Relaxed structures: I4/m Ba2CaWO6(112) on Pn-3m Cu2O(110)

1 cell of Ba2CaWO6(112) on 2 of Cu2O(110), with [11-1] along [1-10]; the film is strained by +1.2% and +1.2% in the plane and −0.7% along its normal. The learned potential PET-MAD placed the film on the substrate, for up to three pairs of terminations. DFT then relaxed up to 6 Å on each side of the interface, with the rest of the substrate held and the rest of the film rigid, and the same atoms of each slab alone.

The interface (14 Ba, 7 Ca, 64 Cu, 74 O and 7 W atoms), relaxed in r2SCAN+rVV10:
166
Lattice="0 5.996 0 -8.4796 0 0 0 0 57.6" pbc="T T F"
Cu -6.662 3.002 7.037
Cu -2.422 3.002 7.037
O -6.235 0.005 7.719
O -1.995 0.005 7.719
O -8.43 3.002 7.689
O -4.191 3.002 7.689
Cu -5.117 1.411 7.848
Cu -0.877 1.411 7.848
Cu -5.115 4.595 7.852
Cu -0.875 4.595 7.852
Cu -7.337 0.005 9.166
Cu -3.097 0.005 9.166
Cu -7.556 2.997 9.352
Cu -3.316 2.997 9.352
O -8.429 0.005 10.665
O -4.189 0.005 10.665
Cu -5.24 1.518 10.709
Cu -1 1.518 10.709
O -6.327 3.004 10.732
O -2.087 3.004 10.732
Cu -5.236 4.486 10.703
Cu -0.996 4.486 10.703
Cu -7.42 0 12.188
Cu -3.18 0 12.188
Cu -7.42 2.998 12.188
Cu -3.18 2.998 12.188
O -6.36 0 13.687
O -2.12 0 13.687
Cu -5.3 1.499 13.687
Cu -1.06 1.499 13.687
O -4.24 2.998 13.687
O 0 2.998 13.687
Cu -5.3 4.497 13.687
Cu -1.06 4.497 13.687
Cu -7.42 0 15.185
Cu -3.18 0 15.185
Cu -7.42 2.998 15.185
Cu -3.18 2.998 15.185
O -4.24 0 16.684
O 0 0 16.684
Cu -5.3 1.499 16.684
Cu -1.06 1.499 16.684
O -6.36 2.998 16.684
O -2.12 2.998 16.684
Cu -5.3 4.497 16.684
Cu -1.06 4.497 16.684
Cu -7.42 0 18.183
Cu -3.18 0 18.183
Cu -7.42 2.998 18.183
Cu -3.18 2.998 18.183
O -6.36 0 19.683
O -2.12 0 19.683
Cu -5.3 1.499 19.683
Cu -1.06 1.499 19.683
O -4.24 2.998 19.683
O 0 2.998 19.683
Cu -5.3 4.497 19.683
Cu -1.06 4.497 19.683
Cu -7.42 0 21.181
Cu -3.18 0 21.181
Cu -7.42 2.998 21.181
Cu -3.18 2.998 21.181
O -4.24 0 22.681
O 0 0 22.681
Cu -5.3 1.499 22.681
Cu -1.06 1.499 22.681
O -6.36 2.998 22.681
O -2.12 2.998 22.681
Cu -5.3 4.497 22.681
Cu -1.06 4.497 22.681
Cu -7.42 0 24.18
Cu -3.18 0 24.18
Cu -7.42 2.998 24.18
Cu -3.18 2.998 24.18
O -1.975 0.068 25.554
Cu -5.2 1.432 25.609
Cu -0.95 1.605 25.631
Cu -5.222 4.401 25.582
Cu -0.925 4.547 25.632
O -6.26 5.926 25.578
O -4.135 2.919 25.75
O -8.318 3.071 25.804
Cu -3.295 5.863 26.82
Cu -7.543 0.115 26.883
Cu -3.245 3.031 27.378
Cu -7.497 2.917 27.496
O -4.6 5.676 28.126
O -0.303 0.229 28.26
Cu -5.629 1.201 28.49
Cu -1.258 1.806 28.487
Cu -5.457 4.069 28.512
Cu -1.36 4.721 28.459
O -2.32 3.256 28.974
O -6.533 2.671 29.09
Cu -3.302 0.316 29.276
Cu -7.441 5.429 29.279
O -2.596 0.958 30.8
O -6.797 4.876 30.906
Ca -2.603 3.103 31.287
O -0.216 3.188 31.782
Ba -0.536 0.273 31.887
O -4.962 3.15 31.854
Ba -4.725 0.295 31.955
W -6.833 3.378 32.013
O -6.877 1.624 32.817
O -2.603 4.973 33.344
O -2.55 1.756 33.497
O -6.838 4.332 33.545
O -4.537 0.344 34.738
W -2.598 0.314 34.718
O -0.66 0.25 34.796
Ca -6.841 0.322 34.783
Ba -4.581 3.298 34.813
Ba -0.621 3.3 34.799
O -2.59 1.641 36.147
O -2.664 4.912 36.085
O -6.823 1.976 36.315
O -6.74 4.702 36.379
O -0.276 3.363 37.645
Ba -4.696 0.311 37.702
Ba -0.47 0.313 37.708
W -6.824 3.309 37.703
Ca -2.584 3.309 37.703
O -4.894 3.25 37.759
O -6.904 1.915 39.028
O -6.83 4.64 39.09
O -2.5 1.705 39.322
O -2.583 4.975 39.258
Ca -6.824 0.312 40.646
W -2.584 0.312 40.646
O -4.516 0.366 40.588
Ba -0.457 3.31 40.644
O -0.654 0.253 40.702
Ba -4.71 3.312 40.651
O -2.59 1.643 42.033
O -2.664 4.914 41.971
O -6.823 1.978 42.2
O -6.74 4.704 42.265
O -0.276 3.365 43.531
Ba -4.696 0.313 43.587
Ba -0.47 0.316 43.594
W -6.824 3.311 43.589
O -4.894 3.253 43.645
Ca -2.584 3.311 43.589
O -6.904 1.917 44.913
O -6.83 4.643 44.976
O -2.583 4.977 45.143
O -2.5 1.707 45.207
Ba -0.581 3.309 46.445
O -4.507 0.373 46.509
Ba -4.549 3.297 46.456
Ca -6.817 0.285 46.564
W -2.571 0.312 46.573
O -0.641 0.288 46.583
O -6.811 2.286 47.702
O -2.617 4.842 47.755
O -2.576 1.639 47.969
O -6.8 5.097 48.698
W -6.811 3.243 49.226
O -4.913 3.422 49.343
O -0.234 3.439 49.324
Ba -4.6 0.403 49.564
Ba -0.535 0.402 49.561
Ca -2.573 3.607 49.629
O -6.824 2.023 50.545
O -2.569 5.567 50.564

The strained slab of I4/m Ba2CaWO6(112) alone (14 Ba, 7 Ca, 42 O and 7 W atoms), relaxed in r2SCAN+rVV10:
70
Lattice="0 5.996 0 -8.4796 0 0 0 0 33.6" pbc="T T F"
O -2.597 1.044 6.905
O -6.809 4.558 6.899
Ca -2.591 2.998 7.807
Ba -4.63 0.208 7.896
Ba -0.565 0.203 7.885
O -0.254 3.186 8.119
O -4.927 3.154 8.154
W -6.832 3.353 8.227
O -6.849 1.493 8.744
O -2.588 4.978 9.476
O -2.537 1.776 9.697
O -6.835 4.321 9.746
O -0.654 0.238 10.94
Ca -6.827 0.333 10.877
O -4.524 0.329 10.856
W -2.592 0.306 10.871
Ba -4.582 3.307 11.002
Ba -0.611 3.32 10.995
O -2.661 4.905 12.239
O -2.587 1.635 12.301
O -6.819 1.97 12.468
O -6.736 4.696 12.533
O -0.272 3.356 13.799
Ba -4.692 0.304 13.855
Ba -0.467 0.307 13.862
O -4.89 3.244 13.913
W -6.82 3.302 13.857
Ca -2.581 3.302 13.857
O -6.9 1.909 15.182
O -6.826 4.634 15.244
O -2.579 4.969 15.411
O -2.496 1.699 15.475
O -4.512 0.359 16.742
Ca -6.82 0.305 16.8
W -2.58 0.305 16.8
Ba -4.706 3.306 16.805
Ba -0.453 3.303 16.798
O -0.651 0.247 16.855
O -2.661 4.907 18.124
O -2.587 1.637 18.186
O -6.819 1.972 18.354
O -6.736 4.698 18.418
Ba -4.692 0.306 19.741
Ba -0.467 0.309 19.748
W -6.82 3.304 19.742
Ca -2.581 3.304 19.742
O -0.272 3.358 19.684
O -4.89 3.246 19.798
O -6.9 1.911 21.067
O -6.826 4.636 21.129
O -2.579 4.971 21.297
O -2.496 1.701 21.361
Ba -4.545 3.29 22.61
Ba -0.577 3.302 22.599
Ca -6.813 0.279 22.718
W -2.567 0.306 22.727
O -0.637 0.281 22.737
O -4.503 0.366 22.662
O -6.807 2.279 23.856
O -2.613 4.835 23.909
O -2.572 1.632 24.123
O -6.796 5.09 24.852
W -6.807 3.237 25.38
O -4.909 3.415 25.497
O -0.23 3.432 25.477
Ba -4.596 0.396 25.718
Ba -0.532 0.396 25.715
Ca -2.569 3.6 25.782
O -6.82 2.017 26.699
O -2.565 5.56 26.718

The interface (14 Ba, 7 Ca, 64 Cu, 74 O and 7 W atoms), relaxed in r2SCAN+rVV10:
166
Lattice="0 5.996 0 -8.4796 0 0 0 0 57.6" pbc="T T F"
Cu -6.662 3.002 7.094
Cu -2.422 3.002 7.094
O -8.43 3.002 7.746
O -4.191 3.002 7.746
O -6.235 0.005 7.776
O -1.995 0.005 7.776
Cu -5.117 1.411 7.904
Cu -0.877 1.411 7.904
Cu -5.115 4.595 7.909
Cu -0.875 4.595 7.909
Cu -7.337 0.005 9.223
Cu -3.097 0.005 9.223
Cu -7.556 2.997 9.409
Cu -3.316 2.997 9.409
O -8.429 0.005 10.723
O -4.189 0.005 10.723
Cu -5.24 1.518 10.766
Cu -1 1.518 10.766
O -6.327 3.004 10.789
O -2.087 3.004 10.789
Cu -5.236 4.486 10.76
Cu -0.996 4.486 10.76
Cu -7.42 0 12.245
Cu -3.18 0 12.245
Cu -7.42 2.998 12.245
Cu -3.18 2.998 12.245
O -6.36 0 13.744
O -2.12 0 13.744
Cu -5.3 1.499 13.744
Cu -1.06 1.499 13.744
O -4.24 2.998 13.744
O 0 2.998 13.744
Cu -5.3 4.497 13.744
Cu -1.06 4.497 13.744
Cu -7.42 0 15.243
Cu -3.18 0 15.243
Cu -7.42 2.998 15.243
Cu -3.18 2.998 15.243
O -4.24 0 16.742
O 0 0 16.742
Cu -5.3 1.499 16.742
Cu -1.06 1.499 16.742
O -6.36 2.998 16.742
O -2.12 2.998 16.742
Cu -5.3 4.497 16.742
Cu -1.06 4.497 16.742
Cu -7.42 0 18.241
Cu -3.18 0 18.241
Cu -7.42 2.998 18.241
Cu -3.18 2.998 18.241
O -6.36 0 19.74
O -2.12 0 19.74
Cu -5.3 1.499 19.74
Cu -1.06 1.499 19.74
O -4.24 2.998 19.74
O 0 2.998 19.74
Cu -5.3 4.497 19.74
Cu -1.06 4.497 19.74
Cu -7.42 0 21.238
Cu -3.18 0 21.238
Cu -7.42 2.998 21.238
Cu -3.18 2.998 21.238
O -4.24 0 22.738
O 0 0 22.738
Cu -5.3 1.499 22.738
Cu -1.06 1.499 22.738
O -6.36 2.998 22.738
O -2.12 2.998 22.738
Cu -5.3 4.497 22.738
Cu -1.06 4.497 22.738
Cu -7.42 0 24.237
Cu -3.18 0 24.237
Cu -7.42 2.998 24.237
Cu -3.18 2.998 24.237
O -6.258 0.046 25.649
Cu -5.233 1.549 25.689
Cu -1.006 1.474 25.703
Cu -1.022 4.447 25.708
Cu -5.227 4.543 25.694
O -2.093 5.966 25.7
O -8.384 2.964 25.8
O -4.2 3.045 25.756
Cu -7.466 5.991 27.002
Cu -3.346 0.082 27.081
Cu -3.294 2.942 27.342
Cu -7.498 2.979 27.455
O -0.225 5.862 28.298
Cu -1.185 4.226 28.377
Cu -1.3 1.394 28.47
O -4.498 0.057 28.608
Cu -5.556 1.56 28.78
Cu -5.542 4.528 28.77
O -2.366 2.842 28.879
O -6.572 3.045 29.085
Cu -2.965 5.612 29.513
Cu -7.472 0.002 29.723
O -1.552 4.98 30.527
O -0.753 1.652 30.816
Ba -2.851 3.056 31.644
O -7.367 5.929 31.612
Ba -7.31 3.124 31.709
Ca -5.082 0.121 31.766
W -0.944 0.165 31.887
O -2.833 0.414 32.189
O -0.73 4.582 33.002
O -5.262 1.817 33.215
O -5.126 4.507 33.3
O -0.682 1.252 33.424
O -3.176 3.098 34.59
Ba -7.19 0.069 34.715
W -5.099 3.109 34.653
Ca -0.845 3.1 34.698
Ba -2.967 0.117 34.783
O -7.013 3.127 34.796
O -5.003 1.717 35.997
O -5.077 4.442 36.059
O -0.844 4.777 36.227
O -0.927 1.507 36.291
Ca -5.083 0.114 37.615
W -0.843 0.114 37.615
O -7.391 0.167 37.557
Ba -7.197 3.114 37.62
Ba -2.971 3.112 37.614
O -2.773 0.055 37.671
O -0.763 4.716 38.94
O -0.837 1.445 39.002
O -5.084 1.78 39.169
O -5.167 4.506 39.234
O -3.151 3.167 40.5
Ba -7.211 0.115 40.556
Ba -2.957 0.117 40.563
O -7.013 3.054 40.614
W -5.083 3.113 40.558
Ca -0.843 3.113 40.558
O -5.003 1.719 41.883
O -5.077 4.444 41.945
O -0.844 4.779 42.112
O -0.927 1.509 42.176
O -7.391 0.17 43.443
Ca -5.083 0.116 43.501
W -0.843 0.116 43.501
Ba -7.197 3.116 43.506
Ba -2.971 3.114 43.499
O -2.773 0.057 43.556
O -0.763 4.718 44.825
O -0.837 1.447 44.887
O -5.084 1.782 45.055
O -5.167 4.508 45.119
W -5.093 3.114 46.433
Ca -0.848 3.115 46.38
O -3.164 3.178 46.395
Ba -7.317 0.118 46.472
Ba -2.857 0.122 46.48
O -7.016 3.057 46.471
O -5.02 1.734 47.811
O -5.109 4.386 47.91
O -0.834 4.759 47.928
O -0.895 1.496 47.951
Ca -5.085 0.105 49.232
Ba -7.54 3.102 49.239
Ba -2.641 3.123 49.241
O -2.805 0.07 49.319
O -7.372 0.163 49.288
W -0.85 0.117 49.505
O -0.869 1.571 50.578
O -0.814 4.643 50.56

The strained slab of I4/m Ba2CaWO6(112) alone (14 Ba, 7 Ca, 42 O and 7 W atoms), relaxed in r2SCAN+rVV10:
70
Lattice="0 5.996 0 -8.4796 0 0 0 0 33.6" pbc="T T F"
O -0.834 1.581 6.798
O -0.784 4.668 6.779
W -0.798 0.117 7.852
Ca -5.042 0.136 8.123
O -2.762 0.082 8.081
O -7.319 0.161 8.052
Ba -7.45 3.107 8.147
Ba -2.625 3.12 8.137
O -0.812 1.486 9.434
O -5.028 1.861 9.435
O -0.763 4.738 9.414
O -5.111 4.511 9.553
Ba -7.276 0.119 10.878
Ba -2.808 0.12 10.88
W -5.037 3.125 10.933
O -3.116 3.172 10.886
O -6.965 3.061 10.965
Ca -0.803 3.121 10.977
O -4.968 1.73 12.237
O -5.042 4.456 12.299
O -0.893 1.52 12.531
O -0.81 4.79 12.467
O -7.356 0.181 13.797
Ca -5.048 0.127 13.855
O -2.738 0.069 13.911
W -0.809 0.127 13.855
Ba -7.162 3.128 13.86
Ba -2.937 3.125 13.854
O -0.802 1.459 15.242
O -0.728 4.729 15.18
O -5.05 1.794 15.409
O -5.133 4.519 15.473
O -3.117 3.18 16.74
Ba -7.176 0.128 16.796
Ba -2.922 0.131 16.803
W -5.048 3.126 16.798
Ca -0.808 3.126 16.798
O -6.978 3.068 16.854
O -4.968 1.732 18.122
O -5.042 4.458 18.185
O -0.893 1.523 18.416
O -0.81 4.793 18.352
Ca -5.048 0.129 19.741
W -0.809 0.129 19.741
O -7.356 0.183 19.683
Ba -7.162 3.13 19.746
Ba -2.937 3.127 19.739
O -2.738 0.071 19.796
O -0.802 1.461 21.127
O -0.728 4.731 21.065
O -5.05 1.796 21.295
O -5.133 4.522 21.359
Ca -0.813 3.129 22.62
O -3.13 3.191 22.635
Ba -7.282 0.131 22.712
Ba -2.822 0.135 22.72
O -6.981 3.07 22.711
W -5.058 3.127 22.673
O -4.986 1.748 24.05
O -5.074 4.4 24.15
O -0.861 1.509 24.191
O -0.8 4.772 24.168
Ca -5.05 0.118 25.472
O -7.338 0.176 25.528
Ba -7.506 3.116 25.479
Ba -2.607 3.137 25.481
O -2.771 0.083 25.559
W -0.816 0.131 25.745
O -0.835 1.584 26.818
O -0.78 4.656 26.8
